Relaxed crystal structures

CeRh2Ga2 (P4/nmm), relaxed in PBE:
{"group": "P4/nmm", "origin": 2, "cell": {"a": 4.294, "c": 10.099}, "sites": [["Ce", "2c", 0.25, 0.25, 0.7595], ["Rh", "2a", 0.75, 0.25, 0], ["Ga", "2c", 0.25, 0.25, 0.1254], ["Ga", "2b", 0.75, 0.25, 0.5], ["Rh", "2c", 0.25, 0.25, 0.3696]]}

Ce2Al9C8 (R3m), relaxed in r2SCAN:
{"group": "R3m", "cell": {"a": 3.403, "c": 70.995}, "sites": [["Ce", "3a", 0, 0, 0], ["C", "3a", 0, 0, 0.3613], ["Al", "3a", 0, 0, 0.7012], ["Al", "3a", 0, 0, 0.3923], ["C", "3a", 0, 0, 0.7315], ["Ce", "3a", 0, 0, 0.0925], ["C", "3a", 0, 0, 0.4525], ["Al", "3a", 0, 0, 0.7925], ["Al", "3a", 0, 0, 0.4843], ["C", "3a", 0, 0, 0.8217], ["Al", "3a", 0, 0, 0.849], ["C", "3a", 0, 0, 0.5288], ["Al", "3a", 0, 0, 0.2102], ["C", "3a", 0, 0, 0.2368], ["Al", "3a", 0, 0, 0.5753], ["Al", "3a", 0, 0, 0.2676], ["C", "3a", 0, 0, 0.6049], ["Al", "3a", 0, 0, 0.6324], ["C", "3a", 0, 0, 0.3113]]}
